Relaxed point defects in CF2 (Pnma)

Each is one defect in a periodic cell, named by the atoms that it adds and removes. Nearby atoms may have rearranged, and its site needn't be the most stable one. Unless it was free, the lattice is the bulk crystal's, which may come from another functional.

One interstitial H atom (C24F48H, charge -1), loosely relaxed in r2SCAN+rVV10:
73
Lattice="0 7.8606 5.6814 0 7.8606 -5.6814 -8.2109 0 5.6814" pbc="T T T"
F -0.078 8.533 -3.981
F -2.454 8.519 -3.029
F -0.33 4.601 -1.58
F -0.065 7.241 -1.614
F -0.063 9.838 -1.609
F -0.302 12.468 -1.594
F -3.936 7.167 -1.249
F -3.924 9.875 -1.248
C -0.281 7.222 -0.279
C -0.286 9.855 -0.276
C -0.441 1.931 -0.244
C -0.383 4.59 -0.224
C -0.378 12.483 -0.238
F -1.617 7.218 -0.053
F -1.622 9.857 -0.051
F -1.807 2.088 -0.006
F -1.684 12.416 0.129
F -1.685 4.66 0.157
H -6.698 8.539 0.158
F -5.563 8.546 0.17
F -4.151 3.274 1.153
F -4.013 5.904 1.161
F -4.034 11.142 1.16
F -3.371 8.523 1.411
F -8.075 5.926 1.659
C -3.801 0.663 2.509
C -3.83 3.29 2.466
C -3.832 5.918 2.5
C -3.844 11.124 2.497
C -3.829 13.752 2.466
F -2.478 3.332 2.598
F -5.78 7.242 2.637
F -2.477 13.715 2.596
C -3.732 8.519 2.705
F -5.781 9.798 2.657
F -2.501 5.964 2.774
F -2.51 11.074 2.755
F -5.756 4.607 2.907
F -5.756 12.436 2.928
F -5.697 1.977 3.088
C -4.411 4.596 3.105
C -4.505 7.208 3.072
C -4.502 9.831 3.08
C -4.409 12.448 3.109
C -4.34 1.982 3.156
C -4.341 15.063 3.151
F -2.591 8.519 3.444
F -0.269 7.24 4.08
F -0.274 9.83 4.08
F -4.159 4.578 4.434
F -4.518 7.141 4.432
F -4.504 9.902 4.44
F -4.138 12.461 4.435
C -0.437 7.274 5.438
F -6.671 3.241 5.644
F -6.583 5.851 5.606
F -6.578 11.221 5.636
F -6.666 13.832 5.641
F -1.803 7.12 5.675
F -6.563 8.536 5.855
C -8.049 0.674 5.989
C -7.986 3.244 5.983
C -7.888 5.893 5.974
C -7.911 8.539 6.027
C -7.891 11.182 5.978
C -7.98 13.822 5.985
F -4.158 5.907 6.836
F -4.106 8.523 6.87
F -8.077 3.28 7.338
F -7.963 5.924 7.327
F -7.989 11.151 7.329
F -8.19 8.538 7.351
F -5.697 7.21 8.758

One interstitial H atom (C24F48H, atomic moments summing to 0.7 μB), loosely relaxed in r2SCAN+rVV10:
73
Lattice="0 7.8606 5.6814 0 7.8606 -5.6814 -8.2109 0 5.6814" pbc="T T T"
F -0.003 5.918 -3.972
F -2.423 8.514 -3.116
F -0.181 4.565 -1.569
F -0.18 12.461 -1.573
F -0.204 7.202 -1.548
F -0.204 9.827 -1.548
F -3.943 7.198 -1.263
F -3.947 9.828 -1.263
C -0.473 1.961 -0.244
C -0.356 4.582 -0.226
C -0.305 7.199 -0.197
F -5.977 8.511 -0.249
C -0.307 9.829 -0.197
C -0.356 12.443 -0.229
F -1.844 2.123 -0.122
F -1.685 4.662 0.041
F -1.684 12.364 0.038
F -1.619 7.224 0.142
F -1.62 9.802 0.143
H -5.172 8.487 0.244
C -0.096 0.652 0.38
F -4.044 3.278 1.144
F -3.977 5.912 1.183
F -3.792 8.515 1.238
F -3.972 11.12 1.183
F -7.99 8.511 1.673
C -3.779 0.654 2.456
C -3.794 3.284 2.472
C -3.81 5.902 2.53
C -3.81 11.128 2.53
C -3.793 13.745 2.471
C -3.769 8.513 2.618
F -2.454 3.329 2.679
F -5.761 7.225 2.732
F -5.757 9.807 2.736
F -2.453 13.697 2.675
F -5.754 4.585 2.802
F -2.487 5.919 2.819
F -2.487 11.108 2.822
F -5.752 12.443 2.798
F -5.675 1.972 3.017
F -2.483 8.513 3.009
C -4.325 1.966 3.114
C -4.427 4.579 3.087
C -4.459 7.2 3.115
C -4.454 9.828 3.115
C -4.426 12.452 3.086
C -4.324 15.063 3.114
F -0.179 7.226 4.106
F -0.19 9.802 4.108
F -4.266 4.554 4.43
F -4.268 12.476 4.43
F -4.386 7.175 4.463
F -4.379 9.852 4.463
C -0.47 7.204 5.434
F -1.841 7.041 5.549
F -6.572 5.853 5.695
F -6.541 8.516 5.665
F -6.571 11.176 5.702
F -6.681 3.198 5.8
F -6.683 13.824 5.803
C -8.015 3.239 6.049
C -7.887 5.873 6.029
C -7.852 8.515 6.014
C -7.888 11.155 6.03
C -8.018 13.785 6.051
F -4.045 5.894 6.824
F -4.114 8.516 6.829
F -8.209 3.246 7.389
F -8.006 5.874 7.377
F -7.944 8.513 7.364
F -8.013 11.153 7.378
F -5.673 7.197 8.703
